Relaxed surfaces of LaBS3 (Pna21)

Miller indices refer to the conventional cell with roughly a = 7.7 Å, b = 6.0 Å, c = 9.0 Å. A slab's termination, or an adsorbate's site, needn't be the most stable one. Unless it was free, the lattice is the bulk crystal's, which may come from another functional.

A (100) slab (8 B, 8 La and 24 S atoms), relaxed in r2SCAN:
40
Lattice="6.0404 0 0 0 9.0333 0 0 0 31.1683" pbc="T T F"
S 2.987 8.831 7.713
S 1.231 6.446 8.853
B 2.716 7.5 8.871
La 5.767 8.957 8.894
S 0.843 2.617 9.33
S 3.954 7.147 10.206
S 4.028 1.938 10.308
B 5.536 2.96 10.483
La 2.464 4.565 10.801
S 5.564 4.39 11.602
S 0.575 8.926 11.762
La 3.487 0.037 12.553
B 0.573 7.488 12.864
S 2.029 6.418 13.051
S 2.219 2.698 13.273
S 5.22 7.208 13.996
S 5.049 1.9 14.248
B 3.593 2.984 14.434
La 0.441 4.527 14.684
S 3.569 4.4 15.549
S 2.472 8.917 15.619
La 5.6 0.011 16.484
B 2.447 7.5 16.734
S 0.992 6.417 16.92
S 0.82 2.691 17.173
S 3.822 7.215 17.895
S 4.012 1.901 18.118
B 5.468 2.971 18.304
La 2.553 4.554 18.615
S 5.465 4.41 19.407
S 0.477 8.907 19.566
La 3.576 0.048 20.368
B 0.505 7.476 20.685
S 2.012 6.455 20.86
S 2.086 2.63 20.963
S 5.198 7.134 21.839
S 4.809 1.93 22.315
B 3.325 2.983 22.297
La 0.273 4.44 22.275
S 3.053 4.314 23.455
